Relaxed structures: P4/mmm TaRu(111) on P-31c Ti3O(0001)

4 cells of TaRu(111) on 3 of Ti3O(0001), with [10-1] along [1-100]; the film is strained by +3.2% and −4.0% in the plane and +0.7% along its normal. The learned potential PET-MAD placed the film on the substrate, for up to three pairs of terminations. DFT then relaxed up to 6 Å on each side of the interface, with the rest of the substrate held and the rest of the film rigid, and the same atoms of each slab alone.

The interface (18 O, 28 Ru, 28 Ta and 54 Ti atoms), relaxed in r2SCAN+rVV10:
128
Lattice="0 8.8802 0 -7.6904 -4.4401 0 0 0 40.32" pbc="T T F"
O -5.133 -2.96 7.155
O -5.132 -0.001 7.157
O -0.005 -0.001 7.157
O -2.57 1.48 7.155
O -2.568 4.439 7.157
O -0.006 5.92 7.155
Ti -6.802 -3.024 8.104
Ti -4.348 -1.478 8.101
Ti -6.805 0.066 8.103
Ti -1.678 0.066 8.103
Ti -4.239 1.416 8.104
Ti -6.912 2.962 8.101
Ti -1.785 2.962 8.101
Ti -4.242 4.506 8.103
Ti -1.675 5.856 8.104
Ti -5.994 -1.464 10.365
Ti -3.429 -0.024 10.365
Ti -5.958 1.481 10.367
Ti -0.831 1.481 10.367
Ti -3.43 2.976 10.365
Ti -5.992 4.416 10.365
Ti -0.865 4.416 10.365
Ti -3.394 5.921 10.367
Ti -0.867 7.416 10.365
O -5.128 -0.001 11.596
O -0.002 -0.001 11.596
O -5.127 2.959 11.603
O 0 2.959 11.603
O -2.565 4.439 11.596
O -2.563 7.399 11.603
Ti -6.864 -2.958 12.856
Ti -4.257 -1.457 12.856
Ti -6.824 -0.025 12.856
Ti -1.697 -0.025 12.856
Ti -4.3 1.482 12.856
Ti -6.82 2.983 12.856
Ti -1.693 2.983 12.856
Ti -4.261 4.415 12.856
Ti -1.737 5.923 12.856
Ti -5.935 -1.475 15.057
Ti -3.441 0.037 15.058
Ti -6.012 1.448 15.082
Ti -0.894 1.437 15.057
Ti -3.386 2.962 15.079
Ti -5.99 4.448 15.063
Ti -0.864 4.454 15.103
Ti -3.408 5.888 15.086
Ti -0.848 7.368 15.089
O -5.114 0.017 16.322
O -2.589 1.477 16.321
O -5.091 5.922 16.271
O -0.027 8.844 16.273
O -2.541 4.449 16.364
O -0.028 5.903 16.363
Ti -6.833 -2.977 17.369
Ti -4.276 -1.493 17.558
Ti -6.841 0.01 17.573
Ti -1.696 0 17.567
Ti -4.269 1.474 17.614
Ti -6.92 2.954 17.57
Ti -1.714 2.968 17.572
Ti -4.229 4.514 17.572
Ti -1.677 5.866 17.775
Ti -6.021 -1.588 19.599
Ti -0.756 1.466 19.609
Ti -6.006 4.479 19.596
Ti -3.41 -0.018 19.788
Ti -6.05 1.466 19.778
Ti -3.375 3.01 19.783
Ti -0.66 4.118 20.328
Ti -3.78 5.925 20.334
Ti -0.683 7.709 20.325
Ru -5.531 -0.701 21.825
Ru -1.745 1.484 21.831
Ru -5.539 3.675 21.828
Ru -1.709 5.932 21.815
Ta -6.832 -2.946 22.078
Ta -2.986 -0.734 22.473
Ta -6.839 1.487 22.471
Ta -2.988 3.713 22.474
Ru -0.421 3.693 23.482
Ru -4.293 5.926 23.481
Ru -0.416 8.167 23.491
Ru -4.272 1.492 23.561
Ta -5.567 -0.751 24.316
Ta -1.669 1.495 24.32
Ta -5.574 3.749 24.32
Ta -1.706 5.936 24.368
Ru -6.831 -2.937 25.229
Ru -2.998 3.724 25.247
Ru -2.999 -0.724 25.255
Ru -6.832 1.499 25.256
Ta -4.251 1.497 26.16
Ta -0.419 3.711 26.153
Ta -4.258 5.929 26.156
Ta -0.416 8.155 26.159
Ru -5.537 -0.738 27.055
Ru -1.692 1.483 27.055
Ru -5.537 3.703 27.055
Ru -1.692 5.923 27.055
Ta -6.776 -3.032 27.969
Ta -2.93 -0.812 27.969
Ta -6.776 1.408 27.969
Ta -2.93 3.628 27.969
Ru -4.203 1.391 28.925
Ru -0.358 3.611 28.925
Ru -4.203 5.831 28.925
Ru -0.358 8.051 28.925
Ta -5.482 -0.835 29.798
Ta -1.637 1.385 29.798
Ta -5.482 3.605 29.798
Ta -1.637 5.825 29.798
Ru -6.762 -3.059 30.662
Ru -2.917 -0.839 30.662
Ru -6.762 1.381 30.662
Ru -2.917 3.601 30.662
Ta -4.201 1.381 31.759
Ta -0.356 3.602 31.759
Ta -4.201 5.822 31.759
Ta -0.356 8.042 31.759
Ru -5.485 -0.839 32.403
Ru -1.64 1.381 32.403
Ru -5.485 3.601 32.403
Ru -1.64 5.821 32.403
Ta -6.762 -3.056 33.214
Ta -2.917 -0.836 33.214
Ta -6.762 1.384 33.214
Ta -2.917 3.604 33.214

The strained slab of P4/mmm TaRu(111) alone (28 Ru and 28 Ta atoms), relaxed in r2SCAN+rVV10:
56
Lattice="0 8.8802 0 -7.6904 -4.4401 0 0 0 25.6" pbc="T T F"
Ru -5.537 -0.683 7.131
Ru -1.692 1.538 7.131
Ru -5.537 3.757 7.131
Ru -1.692 5.978 7.131
Ta -6.826 -2.913 7.726
Ta -2.981 -0.693 7.726
Ta -6.826 1.527 7.726
Ta -2.981 3.747 7.726
Ru -4.267 1.527 8.815
Ru -0.421 3.747 8.815
Ru -4.267 5.967 8.815
Ru -0.421 8.187 8.815
Ta -5.55 -0.694 9.52
Ta -1.705 1.526 9.52
Ta -5.55 3.746 9.52
Ta -1.705 5.966 9.52
Ru -6.839 -2.913 10.501
Ru -2.994 -0.693 10.501
Ru -6.839 1.527 10.501
Ru -2.994 3.748 10.501
Ta -4.26 1.512 11.442
Ta -0.414 3.732 11.442
Ta -4.26 5.952 11.442
Ta -0.414 8.172 11.442
Ru -5.543 -0.732 12.316
Ru -1.698 1.488 12.316
Ru -5.543 3.709 12.316
Ru -1.698 5.928 12.316
Ta -6.782 -3.026 13.23
Ta -2.937 -0.806 13.23
Ta -6.782 1.414 13.23
Ta -2.937 3.634 13.23
Ru -4.21 1.397 14.186
Ru -0.364 3.617 14.186
Ru -4.21 5.837 14.186
Ru -0.364 8.057 14.186
Ta -5.488 -0.829 15.059
Ta -1.643 1.391 15.059
Ta -5.488 3.611 15.059
Ta -1.643 5.831 15.059
Ru -6.769 -3.053 15.923
Ru -2.923 -0.833 15.923
Ru -6.769 1.387 15.923
Ru -2.923 3.607 15.923
Ta -4.208 1.387 17.02
Ta -0.362 3.607 17.02
Ta -4.208 5.827 17.02
Ta -0.362 8.047 17.02
Ru -5.491 -0.833 17.664
Ru -1.646 1.387 17.664
Ru -5.491 3.607 17.664
Ru -1.646 5.827 17.664
Ta -6.768 -3.05 18.475
Ta -2.923 -0.83 18.475
Ta -6.768 1.39 18.475
Ta -2.923 3.61 18.475

The interface (18 O, 28 Ru, 28 Ta and 54 Ti atoms), relaxed in r2SCAN+rVV10:
128
Lattice="0 8.8802 0 -7.6904 -4.4401 0 0 0 40.32" pbc="T T F"
O -5.133 -2.96 7.114
O -5.132 -0.001 7.116
O -0.005 -0.001 7.116
O -2.57 1.48 7.114
O -2.568 4.439 7.116
O -0.006 5.92 7.114
Ti -6.802 -3.024 8.063
Ti -4.348 -1.478 8.061
Ti -6.805 0.066 8.062
Ti -1.678 0.066 8.062
Ti -4.239 1.416 8.063
Ti -6.912 2.962 8.061
Ti -1.785 2.962 8.061
Ti -4.242 4.506 8.062
Ti -1.675 5.856 8.063
Ti -5.994 -1.464 10.324
Ti -3.429 -0.024 10.324
Ti -5.958 1.481 10.326
Ti -0.831 1.481 10.326
Ti -3.43 2.976 10.324
Ti -5.992 4.416 10.324
Ti -0.865 4.416 10.324
Ti -3.394 5.921 10.326
Ti -0.867 7.416 10.324
O -5.128 -0.001 11.555
O -0.002 -0.001 11.555
O -5.127 2.959 11.562
O 0 2.959 11.562
O -2.565 4.439 11.555
O -2.563 7.399 11.562
Ti -6.864 -2.958 12.815
Ti -4.257 -1.457 12.815
Ti -6.824 -0.025 12.815
Ti -1.697 -0.025 12.815
Ti -4.3 1.482 12.815
Ti -6.82 2.983 12.815
Ti -1.693 2.983 12.815
Ti -4.261 4.415 12.815
Ti -1.737 5.923 12.815
Ti -5.949 -1.486 15.031
Ti -3.441 0.032 15.029
Ti -0.879 1.438 15.031
Ti -0.875 4.467 15.032
Ti -3.443 5.879 15.029
Ti -0.819 7.395 15.028
Ti -5.997 1.46 15.051
Ti -3.408 2.952 15.053
Ti -5.988 4.449 15.053
O -5.108 0.017 16.274
O -7.687 1.507 16.274
O -2.597 1.467 16.275
O -7.685 4.406 16.276
O -2.596 4.442 16.275
O -5.107 5.894 16.274
Ti -6.795 -3.038 17.469
Ti -4.223 -1.483 17.451
Ti -1.736 -0.045 17.46
Ti -6.793 0.075 17.472
Ti -1.801 2.953 17.469
Ti -1.736 5.957 17.451
Ti -4.254 1.434 17.675
Ti -6.886 2.956 17.672
Ti -4.245 4.49 17.683
Ti -5.936 -1.488 19.441
Ti -0.874 1.445 19.44
Ti -0.872 4.471 19.438
Ti -3.438 5.879 19.948
Ti -0.784 7.395 19.943
Ti -3.45 0.062 19.953
Ti -6.177 1.137 20.315
Ti -3.02 2.969 20.33
Ti -6.169 4.777 20.324
Ru -0.001 2.95 21.43
Ta -5.021 -1.486 21.811
Ta -1.326 0.645 21.808
Ta -1.333 5.266 21.807
Ta -5.125 2.949 22.079
Ru -3.871 0.777 22.777
Ru -7.633 2.946 22.773
Ru -3.866 5.129 22.772
Ta -6.624 -3.328 23.34
Ta -6.643 0.323 23.332
Ta -2.115 2.95 23.341
Ta -2.553 7.404 23.347
Ru -5.027 -1.493 24.593
Ru -1.323 0.654 24.586
Ru -5.124 2.955 24.578
Ru -1.331 5.255 24.592
Ta -3.858 0.749 25.338
Ta -7.665 2.946 25.333
Ta -3.857 5.146 25.337
Ta -7.688 -1.492 25.363
Ru -6.394 0.75 26.284
Ru -2.573 2.949 26.284
Ru -6.397 5.156 26.289
Ru -2.553 7.39 26.33
Ta -5.129 -1.493 27.21
Ta -1.284 0.727 27.21
Ta -5.129 2.947 27.21
Ta -1.284 5.167 27.21
Ru -7.607 -1.493 28.123
Ru -3.761 0.727 28.123
Ru -7.607 2.947 28.123
Ru -3.761 5.167 28.123
Ta -6.322 0.727 28.989
Ta -2.477 2.947 28.989
Ta -6.322 5.167 28.989
Ta -2.477 7.387 28.989
Ru -5.028 -1.494 29.96
Ru -1.182 0.726 29.96
Ru -5.028 2.946 29.96
Ru -1.182 5.166 29.96
Ta -7.59 -1.495 30.901
Ta -3.745 0.725 30.901
Ta -7.59 2.945 30.901
Ta -3.745 5.165 30.901
Ru -6.307 0.724 31.627
Ru -2.462 2.944 31.627
Ru -6.307 5.164 31.627
Ru -2.462 7.384 31.627
Ta -5.027 -1.496 32.733
Ta -1.181 0.724 32.733
Ta -5.027 2.944 32.733
Ta -1.181 5.164 32.733
Ru -7.591 -1.5 33.32
Ru -3.746 0.72 33.32
Ru -7.591 2.94 33.32
Ru -3.746 5.16 33.32

The strained slab of P4/mmm TaRu(111) alone (28 Ru and 28 Ta atoms), relaxed in r2SCAN+rVV10:
56
Lattice="0 8.8802 0 -7.6904 -4.4401 0 0 0 25.6" pbc="T T F"
Ta -5.209 -1.471 7.101
Ta -1.363 0.749 7.101
Ta -5.209 2.969 7.101
Ta -1.363 5.189 7.101
Ru -3.933 0.748 7.92
Ru -0.087 2.968 7.92
Ru -3.932 5.188 7.92
Ru -0.087 7.408 7.92
Ta -6.492 -3.691 8.46
Ta -2.647 -1.471 8.46
Ta -6.492 0.749 8.46
Ta -2.647 2.968 8.46
Ru -5.217 -1.459 9.621
Ru -1.371 0.76 9.621
Ru -5.217 2.981 9.621
Ru -1.371 5.2 9.621
Ta -3.93 0.744 10.529
Ta -0.085 2.963 10.53
Ta -3.93 5.183 10.529
Ta -0.086 7.404 10.53
Ru -6.484 -3.691 11.326
Ru -2.641 -1.471 11.324
Ru -6.484 0.749 11.326
Ru -2.64 2.969 11.325
Ta -5.115 -1.468 12.368
Ta -1.27 0.752 12.368
Ta -5.115 2.972 12.368
Ta -1.27 5.192 12.368
Ru -7.592 -1.468 13.282
Ru -3.747 0.752 13.282
Ru -7.592 2.972 13.282
Ru -3.747 5.192 13.282
Ta -6.307 0.752 14.148
Ta -2.462 2.972 14.148
Ta -6.307 5.192 14.148
Ta -2.462 7.412 14.148
Ru -5.013 -1.47 15.119
Ru -1.168 0.75 15.119
Ru -5.013 2.97 15.119
Ru -1.168 5.19 15.119
Ta -7.576 -1.47 16.059
Ta -3.73 0.75 16.059
Ta -7.576 2.97 16.059
Ta -3.73 5.19 16.059
Ru -6.292 0.749 16.786
Ru -2.447 2.969 16.786
Ru -6.292 5.189 16.786
Ru -2.447 7.409 16.786
Ta -5.012 -1.472 17.892
Ta -1.167 0.748 17.892
Ta -5.012 2.968 17.892
Ta -1.167 5.188 17.892
Ru -7.576 -1.476 18.479
Ru -3.731 0.744 18.479
Ru -7.576 2.964 18.479
Ru -3.731 5.184 18.479

The interface (18 O, 28 Ru, 28 Ta and 54 Ti atoms), relaxed in r2SCAN+rVV10:
128
Lattice="0 8.8802 0 -7.6904 -4.4401 0 0 0 40.32" pbc="T T F"
O -5.131 0.002 7.037
O -0.004 0.002 7.037
O -2.568 4.442 7.037
Ti -6.867 -3.014 8.046
Ti -4.31 -1.425 8.043
Ti -6.778 0 8.04
Ti -1.651 0 8.04
Ti -4.304 1.426 8.046
Ti -6.874 3.015 8.043
Ti -1.747 3.015 8.043
Ti -4.214 4.44 8.04
Ti -1.74 5.866 8.046
Ti -5.993 -1.463 10.249
Ti -3.429 2.977 10.249
Ti -0.866 7.417 10.249
Ti -3.432 -0.026 10.251
Ti -5.959 1.477 10.251
Ti -0.832 1.477 10.251
Ti -5.996 4.414 10.251
Ti -0.869 4.414 10.251
Ti -3.395 5.917 10.251
O -5.13 -0.001 11.482
O -0.003 -0.001 11.482
O -5.127 2.958 11.491
O 0.001 2.958 11.491
O -2.566 4.439 11.482
O -2.563 7.399 11.491
Ti -6.864 -2.958 12.743
Ti -4.257 -1.457 12.743
Ti -6.824 -0.025 12.743
Ti -1.697 -0.025 12.743
Ti -4.3 1.482 12.743
Ti -6.82 2.983 12.743
Ti -1.693 2.983 12.743
Ti -4.261 4.415 12.743
Ti -1.737 5.923 12.743
Ti -5.954 -1.482 14.961
Ti -3.43 0.025 14.961
Ti -5.998 1.457 14.961
Ti -0.871 1.457 14.961
Ti -3.39 2.958 14.961
Ti -5.993 4.465 14.961
Ti -0.866 4.465 14.961
Ti -3.434 5.897 14.961
Ti -0.827 7.398 14.961
O -5.126 -2.958 16.218
O -5.094 0 16.209
O -0.013 0.028 16.209
O -7.689 1.481 16.165
O -2.562 1.482 16.248
O -2.58 4.414 16.209
Ti -6.819 0.014 17.375
Ti -6.848 2.969 17.376
Ti -1.705 5.904 17.376
Ti -6.848 -2.946 17.483
Ti -4.256 -1.471 17.487
Ti -1.676 0.064 17.543
Ti -4.231 1.421 17.543
Ti -1.775 2.957 17.54
Ti -4.269 4.436 17.489
Ti -6.038 1.483 19.517
Ti -0.819 4.483 19.52
Ti -0.83 7.348 19.518
Ti -5.937 -1.418 19.622
Ti -6.064 4.443 19.624
Ti -3.38 5.85 19.625
Ti -3.345 -0.073 20.003
Ti -0.837 1.581 19.993
Ti -3.516 2.928 20.004
O -7.581 -1.207 20.744
O -5.423 2.915 20.742
O -2.373 7.166 20.747
Ru -5.12 5.919 21.915
Ru -1.162 -0.532 21.953
Ru -5.003 1.279 21.952
Ru -1.517 3.691 21.954
Ta -6.423 -0.802 22.443
Ta -6.338 3.715 22.45
Ta -2.603 5.971 22.447
Ta -2.559 1.479 22.573
Ru -7.689 1.48 23.599
Ru -7.679 -2.932 23.66
Ru -3.826 -0.754 23.659
Ru -3.868 3.697 23.66
Ta -5.124 -2.952 24.406
Ta -5.154 1.474 24.447
Ta -1.274 3.747 24.449
Ta -1.246 8.128 24.453
Ru -6.409 -0.742 25.347
Ru -2.577 5.941 25.349
Ru -2.566 1.493 25.381
Ru -6.393 3.708 25.355
Ta -7.677 -2.955 26.275
Ta -3.835 -0.731 26.274
Ta -7.681 1.484 26.265
Ta -3.829 3.708 26.277
Ru -5.114 1.482 27.169
Ru -1.269 3.702 27.169
Ru -5.114 5.922 27.169
Ru -1.269 8.142 27.169
Ta -6.352 -0.813 28.082
Ta -2.507 1.407 28.082
Ta -6.352 3.627 28.082
Ta -2.507 5.847 28.082
Ru -7.625 -3.05 29.038
Ru -3.78 -0.83 29.038
Ru -7.625 1.39 29.038
Ru -3.78 3.61 29.038
Ta -5.058 1.384 29.912
Ta -1.213 3.604 29.912
Ta -5.058 5.824 29.912
Ta -1.213 8.044 29.912
Ru -6.339 -0.84 30.775
Ru -2.494 1.38 30.775
Ru -6.339 3.6 30.775
Ru -2.494 5.82 30.775
Ta -7.623 -3.06 31.872
Ta -3.778 -0.839 31.872
Ta -7.623 1.381 31.872
Ta -3.778 3.601 31.872
Ru -5.062 1.38 32.516
Ru -1.216 3.6 32.516
Ru -5.062 5.821 32.516
Ru -1.216 8.041 32.516
Ta -6.339 -0.837 33.327
Ta -2.494 1.383 33.327
Ta -6.339 3.603 33.327
Ta -2.494 5.823 33.327
